Relaxed point defects in Mg2ZnO3 (Cmc21)

Each is one defect in a periodic cell, named by the atoms that it adds and removes. Nearby atoms may have rearranged, and its site needn't be the most stable one. Unless it was free, the lattice is the bulk crystal's, which may come from another functional.

O in place of one Zn atom (Mg24O37Zn11, charge -2), loosely relaxed in r2SCAN:
72
Lattice="9.7813 0 0 0 0 10.2634 4.8906 -8.4681 5.1317" pbc="T T T"
Mg 6.515 -3.814 2.546
Mg 8.191 -1.128 2.472
Mg 3.293 -3.777 2.552
Zn 9.82 -3.811 2.555
Mg 1.681 -0.94 2.56
Zn 4.927 -0.906 2.575
O 8.164 -4.724 3.14
O 6.538 -1.958 3.124
O 3.3 -1.915 3.139
O 9.836 -1.919 3.119
O 4.9 -4.653 3.153
O 11.453 -4.727 3.163
Zn 9.802 -7.517 5.149
Mg 13.067 -7.51 5.14
Mg 8.157 -4.687 5.112
Mg 11.44 -4.688 5.135
Mg 3.294 -1.854 5.108
Mg 6.578 -1.823 5.092
Zn 9.818 -1.841 5.121
Mg 6.547 -7.527 5.171
Zn 4.91 -4.694 5.197
O 4.919 -6.583 5.323
O 11.438 -6.561 5.722
O 8.174 -6.55 5.705
O 9.792 -3.754 5.662
O 3.251 -3.717 5.721
O 6.575 -3.698 5.7
O 1.674 -0.925 5.715
O 4.929 -0.929 5.68
O 8.2 -0.902 5.733
Mg 8.119 -6.573 7.688
Mg 11.431 -6.519 7.703
Mg 3.281 -3.781 7.701
Mg 6.532 -3.733 7.675
Zn 9.755 -3.724 7.661
Zn 4.91 -0.96 7.689
Mg 1.656 -0.931 7.676
Mg 8.188 -0.908 7.687
O 9.773 -7.465 8.232
O 6.72 -7.65 8.335
O 8.151 -4.681 8.266
O 11.364 -4.624 8.262
O 3.255 -1.865 8.266
O 6.585 -1.843 8.257
O 9.804 -1.84 8.257
O 12.493 -7.997 8.44
O 13.326 -6.681 8.389
O 4.927 -4.389 8.368
Mg 6.522 -7.494 10.22
Zn 9.801 -7.5 10.217
Zn 4.91 -4.781 10.217
Mg 8.165 -4.698 10.238
Mg 11.438 -4.697 10.226
Mg 3.303 -1.904 10.237
Mg 6.528 -1.903 10.22
Zn 9.835 -1.884 10.242
Mg 13.116 -7.446 10.26
O 9.8 -3.779 10.827
O 1.686 -0.961 10.841
O 4.92 -0.953 10.824
O 8.165 -0.955 10.802
O 8.172 -6.559 10.855
O 11.427 -6.553 10.858
O 3.245 -3.76 10.859
O 6.583 -3.748 10.861
O 4.954 -6.592 11
Mg 8.182 -6.605 12.818
Mg 11.424 -6.594 12.817
Zn 4.938 -6.592 13.037
O 6.629 -7.574 13.439
O 9.807 -7.523 13.407
O 12.998 -7.542 13.415

O in place of one Zn atom (Mg24O37Zn11, charge -4), loosely relaxed in r2SCAN:
72
Lattice="9.7813 0 0 0 0 10.2634 4.8906 -8.4681 5.1317" pbc="T T T"
Mg 8.098 -1.248 2.398
Zn 9.859 -3.886 2.497
Mg 1.674 -0.965 2.53
Mg 6.497 -3.887 2.572
Mg 3.25 -3.781 2.637
Zn 4.973 -0.931 2.583
O 9.83 -1.986 3.018
O 8.174 -4.782 3.126
O 4.867 -4.718 3.183
O 6.492 -2.061 3.188
O 3.298 -1.91 3.202
O 11.438 -4.743 3.292
Zn 9.774 -1.817 4.999
Mg 8.147 -4.728 5.08
Mg 6.584 -1.831 5.135
Zn 9.856 -7.563 5.177
Mg 6.543 -7.548 5.187
Zn 4.88 -4.782 5.192
Mg 3.293 -1.91 5.169
Mg 13.073 -7.628 5.35
Mg 11.405 -4.677 5.307
O 4.929 -6.634 5.554
O 9.705 -3.704 5.593
O 8.212 -0.822 5.607
O 8.194 -6.581 5.705
O 11.44 -6.573 5.741
O 6.555 -3.756 5.685
O 1.652 -0.96 5.679
O 4.91 -0.966 5.684
O 3.304 -3.766 5.829
Mg 6.553 -3.645 7.628
Zn 9.593 -3.622 7.592
Mg 1.607 -0.913 7.643
Mg 8.239 -0.747 7.574
Mg 8.209 -6.59 7.687
Mg 11.637 -6.494 7.749
Zn 4.884 -1.022 7.699
Mg 3.317 -3.882 7.882
O 12.793 -7.978 8.044
O 11.153 -4.538 8.022
O 6.691 -1.714 8.038
O 9.87 -7.475 8.248
O 3.162 -1.825 8.234
O 9.757 -1.772 8.214
O 6.772 -7.66 8.301
O 8.068 -4.695 8.265
O 5.069 -3.548 8.769
O 3.318 -5.584 8.995
Mg 13.157 -7.368 9.888
Mg 6.391 -2.139 10.003
Mg 11.574 -4.815 10.077
Mg 6.568 -7.539 10.19
Zn 9.866 -7.539 10.233
Zn 4.766 -4.827 10.204
Mg 8.189 -4.753 10.249
Mg 3.313 -1.952 10.201
Zn 9.816 -1.955 10.208
O 8.079 -1.164 10.696
O 9.874 -3.881 10.764
O 1.673 -0.985 10.811
O 4.932 -1.006 10.818
O 8.2 -6.627 10.851
O 11.442 -6.64 10.932
O 6.628 -3.867 10.936
O 4.993 -6.692 10.954
O 3.157 -3.703 10.999
Mg 8.197 -6.654 12.814
Zn 4.904 -6.62 12.934
Mg 11.453 -6.608 12.893
O 6.597 -7.553 13.448
O 9.808 -7.558 13.432
O 13.045 -7.496 13.552

O in place of one Zn atom (Mg24O37Zn11, charge +1, atomic moments summing to 0.9 μB), loosely relaxed in r2SCAN:
72
Lattice="9.7813 0 0 0 0 10.2634 4.8906 -8.4681 5.1317" pbc="T T T"
O 8.131 -0.881 0.602
Mg 6.553 -3.727 2.548
Mg 1.661 -0.981 2.547
Mg 3.243 -3.768 2.551
Zn 9.763 -3.752 2.579
Zn 4.906 -0.953 2.563
Mg 8.22 -0.909 2.557
O 4.906 -4.652 3.061
O 11.411 -4.708 3.138
O 3.283 -1.913 3.146
O 9.798 -1.851 3.147
O 6.598 -1.838 3.137
O 8.132 -4.709 3.156
Mg 13.015 -7.518 5.041
Zn 9.791 -7.53 5.138
Zn 4.874 -4.662 5.066
Mg 8.136 -4.703 5.128
Mg 11.384 -4.683 5.101
Mg 3.27 -1.871 5.119
Mg 6.521 -1.878 5.115
Zn 9.795 -1.866 5.144
Mg 6.57 -7.545 5.158
O 4.898 -6.573 5.316
O 8.171 -6.569 5.732
O 11.441 -6.559 5.705
O 3.239 -3.759 5.705
O 6.5 -3.76 5.734
O 9.758 -3.764 5.704
O 1.654 -0.958 5.746
O 4.901 -0.954 5.698
O 8.132 -0.909 5.675
Mg 3.136 -3.771 7.65
Mg 8.211 -6.611 7.699
Mg 11.37 -6.49 7.65
Mg 6.499 -3.85 7.689
Zn 9.706 -3.736 7.696
Mg 1.637 -0.968 7.713
Zn 4.89 -0.956 7.689
Mg 8.122 -0.986 7.662
O 4.583 -6.424 7.856
O 9.868 -7.528 8.271
O 4.642 -5.033 8.331
O 8.105 -4.743 8.291
O 11.343 -4.674 8.287
O 6.508 -1.974 8.269
O 3.273 -1.946 8.28
O 9.757 -1.858 8.278
O 6.739 -7.659 8.357
O 13.177 -7.202 8.367
Mg 6.53 -1.87 10.249
Mg 6.557 -7.542 10.294
Zn 9.796 -7.528 10.273
Mg 8.155 -4.712 10.264
Mg 11.374 -4.674 10.259
Mg 3.283 -1.887 10.252
Zn 9.777 -1.857 10.273
Mg 13.099 -7.462 10.469
Zn 4.883 -4.761 10.523
O 11.428 -6.548 10.836
O 3.244 -3.767 10.83
O 6.522 -3.754 10.816
O 9.754 -3.747 10.847
O 1.659 -0.957 10.842
O 4.904 -0.956 10.832
O 8.174 -6.573 10.866
O 4.971 -6.622 10.971
Mg 8.173 -6.592 12.835
Mg 11.379 -6.575 12.807
Zn 4.947 -6.621 13.006
O 12.992 -7.563 13.324
O 6.603 -7.58 13.442
O 9.795 -7.54 13.409

O in place of one Zn atom (Mg24O37Zn11, charge -1, atomic moments summing to 0.9 μB), loosely relaxed in r2SCAN:
72
Lattice="9.7813 0 0 0 0 10.2634 4.8906 -8.4681 5.1317" pbc="T T T"
Mg 3.289 -3.786 2.547
Mg 8.226 -1.076 2.472
Mg 6.532 -3.774 2.559
Zn 9.803 -3.804 2.556
Mg 1.68 -0.947 2.56
Zn 4.917 -0.925 2.568
O 4.914 -4.66 3.129
O 8.155 -4.724 3.141
O 11.444 -4.727 3.141
O 3.303 -1.925 3.136
O 6.581 -1.889 3.127
O 9.834 -1.913 3.13
Zn 9.793 -7.53 5.134
Mg 13.06 -7.515 5.096
Mg 8.158 -4.707 5.111
Mg 11.43 -4.687 5.107
Mg 3.286 -1.869 5.107
Mg 6.557 -1.852 5.103
Zn 9.817 -1.853 5.13
Mg 6.529 -7.528 5.192
Zn 4.903 -4.723 5.161
O 4.895 -6.596 5.418
O 8.176 -6.567 5.716
O 11.436 -6.564 5.697
O 9.786 -3.765 5.669
O 3.252 -3.738 5.713
O 6.561 -3.726 5.692
O 1.672 -0.942 5.733
O 4.919 -0.942 5.683
O 8.174 -0.906 5.706
Mg 11.379 -6.491 7.647
Mg 8.14 -6.604 7.698
Mg 3.242 -3.788 7.68
Mg 6.544 -3.779 7.655
Zn 9.734 -3.719 7.662
Zn 4.9 -0.963 7.685
Mg 1.654 -0.943 7.697
Mg 8.165 -0.933 7.676
O 9.825 -7.492 8.245
O 12.814 -7.757 8.347
O 6.711 -7.652 8.337
O 8.148 -4.709 8.273
O 11.342 -4.628 8.269
O 3.264 -1.901 8.274
O 6.56 -1.895 8.25
O 9.787 -1.847 8.257
O 4.906 -4.469 8.382
O 13.307 -6.375 8.464
Mg 6.548 -7.522 10.228
Zn 9.794 -7.513 10.237
Mg 8.163 -4.708 10.249
Mg 11.418 -4.695 10.239
Mg 3.292 -1.902 10.247
Mg 6.529 -1.895 10.221
Zn 9.82 -1.885 10.244
Mg 13.124 -7.457 10.345
Zn 4.922 -4.759 10.293
O 11.436 -6.566 10.84
O 3.254 -3.772 10.845
O 9.787 -3.776 10.83
O 1.674 -0.97 10.841
O 4.917 -0.961 10.825
O 8.153 -0.943 10.801
O 8.176 -6.568 10.864
O 6.569 -3.746 10.857
O 4.975 -6.597 10.972
Mg 8.171 -6.608 12.829
Mg 11.412 -6.595 12.809
Zn 4.947 -6.598 12.997
O 9.803 -7.534 13.399
O 13.005 -7.548 13.374
O 6.611 -7.576 13.455

O in place of one Zn atom (Mg24O37Zn11, charge -3, atomic moments summing to 0.9 μB), loosely relaxed in r2SCAN:
72
Lattice="9.7813 0 0 0 0 10.2634 4.8906 -8.4681 5.1317" pbc="T T T"
Mg 8.126 -1.115 2.448
Zn 9.848 -3.854 2.504
Mg 1.665 -0.968 2.543
Mg 3.269 -3.794 2.602
Mg 6.525 -3.843 2.577
Zn 4.923 -0.958 2.568
O 9.806 -1.954 3.049
O 8.18 -4.768 3.128
O 4.896 -4.687 3.18
O 11.444 -4.749 3.228
O 6.516 -1.996 3.157
O 3.278 -1.932 3.193
Zn 9.788 -1.842 5.038
Zn 9.808 -7.568 5.136
Mg 8.16 -4.726 5.086
Mg 6.583 -1.822 5.111
Mg 6.527 -7.557 5.188
Mg 13.055 -7.587 5.231
Zn 4.9 -4.766 5.189
Mg 11.421 -4.699 5.214
Mg 3.287 -1.92 5.167
O 4.907 -6.628 5.506
O 9.746 -3.737 5.625
O 8.215 -0.839 5.63
O 8.171 -6.583 5.702
O 11.411 -6.587 5.704
O 6.57 -3.737 5.681
O 1.655 -0.963 5.692
O 4.911 -0.976 5.685
O 3.287 -3.786 5.807
Zn 9.658 -3.676 7.624
Mg 6.589 -3.646 7.628
Mg 8.237 -0.79 7.593
Mg 8.137 -6.6 7.684
Mg 11.438 -6.555 7.685
Zn 4.878 -1.024 7.697
Mg 1.609 -0.928 7.656
Mg 3.315 -3.895 7.83
O 11.212 -4.627 8.118
O 6.673 -1.731 8.107
O 12.717 -7.849 8.186
O 9.78 -7.513 8.238
O 3.168 -1.859 8.227
O 9.762 -1.813 8.232
O 6.704 -7.658 8.309
O 8.091 -4.705 8.266
O 5.055 -3.641 8.717
O 3.528 -5.615 8.981
Mg 13.16 -7.368 10.02
Mg 11.573 -4.807 10.101
Mg 6.436 -2.072 10.066
Zn 9.833 -7.552 10.23
Mg 6.562 -7.545 10.205
Zn 4.892 -4.809 10.233
Mg 8.204 -4.75 10.249
Mg 3.304 -1.957 10.195
Zn 9.81 -1.939 10.232
O 8.095 -1.086 10.747
O 8.192 -6.618 10.849
O 9.876 -3.86 10.775
O 1.677 -0.995 10.823
O 4.918 -1.005 10.807
O 11.436 -6.629 10.878
O 6.618 -3.855 10.92
O 3.212 -3.744 10.949
O 5.012 -6.653 10.988
Mg 8.182 -6.645 12.812
Mg 11.435 -6.614 12.84
Zn 4.929 -6.6 12.972
O 9.801 -7.561 13.401
O 6.601 -7.569 13.454
O 13.036 -7.497 13.485

Mg in place of one O atom (Mg25O35Zn12, charge +2), loosely relaxed in r2SCAN:
72
Lattice="9.7813 0 0 0 0 10.2634 4.8906 -8.4681 5.1317" pbc="T T T"
O 4.88 -0.919 0.576
O 8.139 -0.9 0.598
Mg 1.585 -2.339 1.644
Mg 6.523 -3.713 2.558
Zn 4.831 -0.901 2.559
Mg 8.201 -0.906 2.565
Mg 3.384 -3.785 2.755
Zn 9.673 -3.838 2.752
O 11.43 -4.643 3.122
O 3.053 -1.821 3.13
O 6.521 -1.835 3.118
O 9.93 -1.836 3.082
O 4.982 -4.664 3.242
O 8.073 -4.679 3.248
Mg 1.568 -0.502 3.537
Mg 6.51 -7.544 5.067
Mg 11.408 -4.704 5.117
Mg 6.509 -1.832 5.093
Zn 9.8 -7.489 5.176
Mg 13.041 -7.472 5.221
Zn 4.973 -4.711 5.244
Mg 8.094 -4.674 5.215
Mg 3.295 -1.873 5.211
Zn 9.695 -1.9 5.226
O 3.258 -3.764 5.636
O 1.621 -0.809 5.574
O 4.939 -6.599 5.737
O 8.105 -6.575 5.688
O 9.78 -3.773 5.664
O 4.896 -0.887 5.65
O 8.126 -0.863 5.665
O 11.411 -6.536 5.759
O 6.538 -3.668 5.803
Mg 3.291 -3.836 7.612
Zn 4.964 -0.884 7.633
Mg 8.092 -0.878 7.644
Mg 11.417 -6.583 7.727
Mg 8.121 -6.524 7.677
Zn 9.8 -3.799 7.672
Mg 1.635 -0.987 7.698
Zn 5.149 -6.691 7.813
Mg 6.513 -3.728 7.777
O 3.307 -1.916 8.07
O 9.728 -1.862 8.085
O 9.725 -7.48 8.265
O 13.088 -7.494 8.256
O 4.887 -4.707 8.32
O 8.168 -4.671 8.32
O 11.438 -4.684 8.3
O 6.533 -1.844 8.316
Mg 3.392 -1.823 10.019
Zn 9.62 -1.781 10.022
Mg 13.05 -7.449 10.219
Zn 9.764 -7.455 10.257
Mg 11.434 -4.681 10.26
Zn 4.862 -4.615 10.296
Mg 8.22 -4.594 10.298
Mg 6.518 -1.816 10.287
O 1.645 -1.016 10.478
O 11.423 -6.534 10.841
O 6.539 -3.707 10.852
Mg 6.493 -7.293 10.955
O 4.77 -6.445 10.976
O 8.219 -6.433 10.966
O 3.135 -3.551 11.005
O 9.895 -3.589 10.956
Mg 11.424 -6.558 12.815
Mg 8.236 -6.531 12.943
Zn 4.782 -6.522 12.974
O 6.538 -7.516 13.203
O 9.824 -7.497 13.439
O 12.995 -7.517 13.496

Mg in place of one O atom (Mg25O35Zn12, charge +4), loosely relaxed in r2SCAN:
72
Lattice="9.7813 0 0 0 0 10.2634 4.8906 -8.4681 5.1317" pbc="T T T"
O 4.895 -0.909 0.587
O 8.133 -0.896 0.593
Mg 1.571 -2.443 1.635
Mg 6.525 -3.72 2.549
Mg 8.189 -0.958 2.548
Zn 4.872 -0.941 2.553
Zn 9.666 -3.884 2.747
Mg 3.397 -3.799 2.74
O 11.437 -4.622 3.124
O 6.531 -1.857 3.137
O 9.91 -1.861 3.089
O 3.1 -1.85 3.148
O 4.985 -4.688 3.22
O 8.063 -4.695 3.231
Mg 1.591 -0.747 3.589
Mg 6.516 -7.541 5.026
Zn 9.832 -7.509 5.145
Mg 13.013 -7.507 5.14
Mg 11.416 -4.716 5.132
Mg 6.515 -1.84 5.111
Zn 4.966 -4.666 5.197
Mg 8.078 -4.668 5.18
Zn 9.646 -1.951 5.24
Mg 3.351 -1.89 5.238
O 1.632 -0.787 5.533
O 4.927 -6.608 5.718
O 8.1 -6.58 5.688
O 3.261 -3.772 5.674
O 9.775 -3.805 5.683
O 4.917 -0.89 5.684
O 8.135 -0.884 5.685
O 11.429 -6.554 5.786
O 6.529 -3.687 5.802
Mg 8.472 -6.351 7.553
Zn 4.571 -6.333 7.574
Mg 3.244 -3.738 7.644
Zn 9.827 -3.749 7.687
Mg 1.624 -0.981 7.673
Zn 4.968 -0.87 7.662
Mg 8.093 -0.892 7.658
Mg 11.419 -6.627 7.752
Mg 6.524 -3.699 7.77
O 3.28 -1.856 8.112
O 9.747 -1.845 8.124
O 9.745 -7.529 8.301
O 13.1 -7.55 8.296
O 11.441 -4.714 8.282
O 4.865 -4.633 8.333
O 8.173 -4.646 8.328
O 6.531 -1.837 8.32
Mg 3.378 -1.774 10.062
Zn 9.642 -1.757 10.061
Mg 11.43 -4.696 10.241
Zn 9.78 -7.473 10.303
Mg 13.055 -7.479 10.272
Zn 4.846 -4.586 10.338
Mg 8.214 -4.589 10.31
Mg 6.516 -1.826 10.28
O 1.643 -0.971 10.634
O 11.436 -6.537 10.827
O 6.53 -3.711 10.849
O 4.825 -6.469 10.888
O 8.208 -6.452 10.929
O 3.129 -3.552 10.99
O 9.899 -3.601 10.953
Mg 6.515 -7.316 11.098
Mg 11.425 -6.539 12.796
Zn 4.768 -6.518 12.925
Mg 8.259 -6.531 12.928
O 6.537 -7.514 13.193
O 9.84 -7.474 13.439
O 13.001 -7.509 13.442

Mg in place of one O atom (Mg25O35Zn12, charge +3, atomic moments summing to 0.4 μB), loosely relaxed in r2SCAN:
72
Lattice="9.7813 0 0 0 0 10.2634 4.8906 -8.4681 5.1317" pbc="T T T"
O 4.889 -0.914 0.585
O 8.139 -0.897 0.596
Mg 1.583 -2.39 1.656
Mg 6.527 -3.722 2.555
Zn 4.853 -0.922 2.56
Mg 8.187 -0.936 2.557
Zn 9.669 -3.852 2.753
Mg 3.395 -3.79 2.752
O 11.434 -4.627 3.122
O 6.523 -1.853 3.132
O 3.069 -1.83 3.134
O 9.923 -1.832 3.087
O 4.985 -4.684 3.229
O 8.072 -4.686 3.246
Mg 1.583 -0.578 3.543
Mg 6.518 -7.549 5.039
Mg 11.412 -4.703 5.122
Mg 6.51 -1.841 5.107
Zn 9.815 -7.498 5.168
Mg 13.024 -7.49 5.174
Zn 4.965 -4.692 5.218
Mg 8.091 -4.673 5.207
Mg 3.315 -1.875 5.206
Zn 9.677 -1.915 5.217
O 1.624 -0.798 5.547
O 3.262 -3.762 5.648
O 4.935 -6.609 5.725
O 8.1 -6.581 5.693
O 9.78 -3.779 5.671
O 4.902 -0.888 5.666
O 8.129 -0.878 5.677
O 11.422 -6.54 5.764
O 6.53 -3.685 5.805
Mg 8.253 -6.472 7.637
Mg 3.273 -3.788 7.623
Zn 4.966 -0.876 7.647
Mg 11.413 -6.592 7.73
Zn 4.84 -6.517 7.687
Zn 9.808 -3.781 7.675
Mg 1.631 -0.991 7.669
Mg 8.097 -0.89 7.653
Mg 6.52 -3.713 7.776
O 3.295 -1.888 8.094
O 9.742 -1.859 8.11
O 9.741 -7.503 8.28
O 13.078 -7.527 8.283
O 4.878 -4.678 8.327
O 8.167 -4.669 8.322
O 11.442 -4.692 8.291
O 6.532 -1.841 8.319
Mg 3.384 -1.797 10.043
Zn 9.642 -1.768 10.047
Zn 9.776 -7.463 10.275
Mg 13.044 -7.468 10.254
Mg 11.434 -4.685 10.252
Zn 4.851 -4.597 10.322
Mg 8.222 -4.589 10.304
Mg 6.519 -1.82 10.285
O 1.648 -0.994 10.568
O 11.427 -6.532 10.839
O 6.536 -3.71 10.85
O 4.801 -6.462 10.923
Mg 6.513 -7.307 11.028
O 8.22 -6.439 10.95
O 3.138 -3.553 11
O 9.9 -3.593 10.961
Mg 11.423 -6.546 12.809
Zn 4.779 -6.527 12.942
Mg 8.251 -6.529 12.938
O 6.541 -7.52 13.191
O 9.833 -7.486 13.445
O 13.001 -7.513 13.465

Zn in place of one O atom (Mg24O35Zn13, charge +2), loosely relaxed in r2SCAN:
72
Lattice="9.7813 0 0 0 0 10.2634 4.8906 -8.4681 5.1317" pbc="T T T"
O 4.871 -0.923 0.59
O 8.121 -0.906 0.615
Mg 1.567 -2.225 1.713
Mg 6.507 -3.734 2.565
Zn 4.819 -0.917 2.573
Mg 8.168 -0.925 2.584
Mg 3.348 -3.789 2.757
Zn 9.673 -3.839 2.754
O 11.413 -4.665 3.145
O 6.496 -1.861 3.132
O 3.029 -1.802 3.128
O 9.904 -1.817 3.105
O 4.951 -4.677 3.241
O 8.068 -4.691 3.252
Zn 1.518 -0.26 3.474
Mg 6.496 -7.552 5.054
Mg 11.384 -4.702 5.132
Mg 6.484 -1.855 5.108
Zn 9.779 -7.497 5.184
Mg 13.019 -7.488 5.217
Zn 4.937 -4.718 5.242
Mg 8.08 -4.688 5.223
Mg 3.242 -1.855 5.174
Zn 9.709 -1.883 5.206
O 3.238 -3.758 5.638
O 1.6 -0.842 5.639
O 8.077 -6.592 5.72
O 9.755 -3.772 5.674
O 4.867 -0.901 5.654
O 8.103 -0.884 5.67
O 4.924 -6.619 5.761
O 11.395 -6.541 5.765
O 6.511 -3.697 5.809
Mg 3.276 -3.842 7.616
Zn 4.931 -0.907 7.636
Mg 8.075 -0.899 7.646
Mg 8.134 -6.571 7.698
Mg 11.393 -6.581 7.735
Zn 9.774 -3.806 7.675
Zn 5.018 -6.705 7.8
Mg 6.499 -3.749 7.781
Mg 1.619 -1.01 7.753
O 3.297 -1.94 8.105
O 9.699 -1.882 8.111
O 9.734 -7.499 8.284
O 13.036 -7.514 8.279
O 4.877 -4.752 8.32
O 8.142 -4.713 8.329
O 11.42 -4.686 8.314
O 6.511 -1.865 8.319
Mg 3.387 -1.838 10.04
Zn 9.598 -1.802 10.041
Mg 13.021 -7.467 10.244
Zn 9.759 -7.466 10.275
Mg 11.417 -4.665 10.285
Zn 4.844 -4.62 10.306
Mg 8.204 -4.612 10.31
Mg 6.504 -1.825 10.292
O 1.632 -1.022 10.446
O 11.407 -6.529 10.86
O 6.524 -3.719 10.854
Mg 6.479 -7.35 10.962
O 4.769 -6.466 10.954
O 8.192 -6.456 10.961
O 3.135 -3.56 11.017
O 9.872 -3.589 10.976
Mg 11.404 -6.572 12.833
Mg 8.222 -6.541 12.937
Zn 4.769 -6.531 12.956
O 6.521 -7.519 13.215
O 9.803 -7.515 13.449
O 12.988 -7.53 13.494

Zn in place of one O atom (Mg24O35Zn13, charge +4), loosely relaxed in r2SCAN:
72
Lattice="9.7813 0 0 0 0 10.2634 4.8906 -8.4681 5.1317" pbc="T T T"
Mg 1.66 -1.474 2.204
Mg 6.545 -3.746 2.522
Zn 4.908 -0.962 2.546
Mg 8.093 -0.975 2.461
Mg 3.35 -3.792 2.561
Zn 9.79 -3.804 2.599
O 4.957 -4.715 3.115
O 3.259 -1.896 3.115
O 6.542 -1.891 3.131
O 8.166 -4.622 3.198
O 11.451 -4.633 3.17
O 9.825 -1.642 3.229
Mg 6.551 -7.524 4.989
Mg 13.028 -7.547 5.019
Mg 8.116 -4.695 5.144
Mg 11.475 -4.733 5.145
Zn 4.93 -4.613 5.103
Mg 6.516 -1.858 5.094
Mg 3.267 -1.837 5.084
Zn 9.867 -7.557 5.164
Zn 9.736 -2.132 5.368
O 4.912 -6.614 5.598
O 1.557 -0.853 5.634
O 8.217 -0.876 5.63
O 8.131 -6.603 5.664
O 3.274 -3.722 5.686
O 6.55 -3.72 5.73
O 4.896 -0.907 5.666
O 11.503 -6.593 5.769
O 9.803 -3.939 5.765
Zn 4.561 -6.352 7.437
Mg 8.453 -6.439 7.552
Mg 8.129 -0.947 7.642
Mg 11.454 -6.601 7.735
Mg 3.284 -3.718 7.654
Mg 6.547 -3.749 7.696
Mg 1.645 -1.018 7.732
Zn 4.937 -0.912 7.654
Zn 9.833 -3.817 7.763
O 4.906 -4.699 8.239
O 3.292 -1.868 8.205
O 6.548 -1.882 8.247
O 9.763 -1.889 8.154
O 9.824 -7.53 8.276
O 8.159 -4.719 8.307
O 11.488 -4.72 8.296
O 13.152 -7.576 8.373
Zn 5.004 -8.439 9.43
Zn 9.728 -1.837 10.132
Zn 4.92 -4.709 10.23
Mg 3.372 -1.883 10.153
Mg 6.519 -1.89 10.213
Zn 9.775 -7.497 10.27
Mg 8.208 -4.636 10.282
Mg 11.423 -4.6 10.269
Mg 12.845 -7.405 10.438
O 4.942 -6.755 10.636
O 1.674 -0.936 10.641
O 6.538 -3.773 10.816
O 3.304 -3.739 10.847
O 4.925 -0.954 10.837
O 8.14 -0.916 10.783
O 11.322 -6.439 10.894
O 9.822 -3.635 10.902
O 8.278 -6.452 10.973
Mg 6.687 -7.41 11.141
Mg 11.383 -6.511 12.846
Zn 4.836 -6.552 12.915
Mg 8.331 -6.483 12.961
O 6.585 -7.503 13.189
O 13.018 -7.518 13.292
O 9.856 -7.518 13.464

Zn in place of one O atom (Mg24O35Zn13, charge -2), loosely relaxed in r2SCAN:
72
Lattice="9.7813 0 0 0 0 10.2634 4.8906 -8.4681 5.1317" pbc="T T T"
O 1.684 -0.923 0.589
Zn 9.786 -3.719 2.545
Zn 4.876 -0.93 2.546
Mg 3.202 -3.676 2.572
Mg 6.591 -3.697 2.565
Mg 1.592 -0.824 2.573
Mg 8.175 -0.809 2.551
O 4.891 -4.453 3.021
O 3.204 -1.799 3.15
O 6.547 -1.812 3.115
O 9.78 -1.832 3.093
O 8.172 -4.688 3.182
O 11.41 -4.689 3.169
Mg 6.611 -7.587 4.983
Zn 5.061 -4.459 5.033
Mg 11.483 -4.716 5.14
Zn 9.807 -1.911 5.083
Mg 3.257 -1.804 5.115
Mg 6.55 -1.746 5.063
Zn 9.729 -7.508 5.176
Mg 8.146 -4.675 5.157
Zn 4.585 -6.552 5.696
O 8.108 -6.571 5.742
O 11.44 -6.623 5.694
O 9.829 -3.811 5.688
O 3.265 -3.66 5.698
O 6.672 -3.538 5.748
O 8.201 -0.984 5.686
O 1.628 -0.95 5.734
O 4.898 -0.889 5.692
Mg 8.128 -1.136 7.598
Mg 8.091 -6.586 7.728
Mg 11.497 -6.62 7.712
Mg 3.345 -3.811 7.679
Mg 6.455 -3.83 7.692
Zn 9.796 -3.797 7.675
Mg 1.622 -1.009 7.679
Zn 4.89 -0.924 7.701
Zn 4.87 -6.58 7.938
O 9.778 -7.481 8.201
O 11.456 -4.714 8.224
O 8.137 -4.703 8.265
O 3.256 -1.919 8.266
O 6.485 -1.941 8.304
O 9.781 -1.914 8.288
O 6.574 -7.518 8.522
O 12.954 -7.551 8.608
O 4.892 -4.621 8.555
Zn 9.765 -7.482 10.191
Mg 8.174 -4.68 10.234
Mg 11.401 -4.651 10.194
Mg 3.248 -1.902 10.231
Mg 6.402 -2.031 10.257
Zn 9.744 -1.791 10.302
Mg 6.478 -7.486 10.485
Zn 4.858 -4.743 10.523
Mg 13.02 -7.504 10.585
O 11.327 -6.481 10.82
O 9.788 -3.733 10.811
O 4.859 -0.957 10.803
O 8.172 -6.532 10.859
O 6.577 -3.821 10.895
O 3.174 -3.718 10.883
O 7.98 -1.101 10.852
O 4.871 -6.589 11.139
Mg 8.165 -6.54 12.81
Mg 11.283 -6.515 12.752
O 12.738 -7.72 13.081
O 6.657 -7.613 13.308
Zn 4.783 -6.578 13.321
O 9.746 -7.499 13.443
Mg 12.646 -7.903 15.025
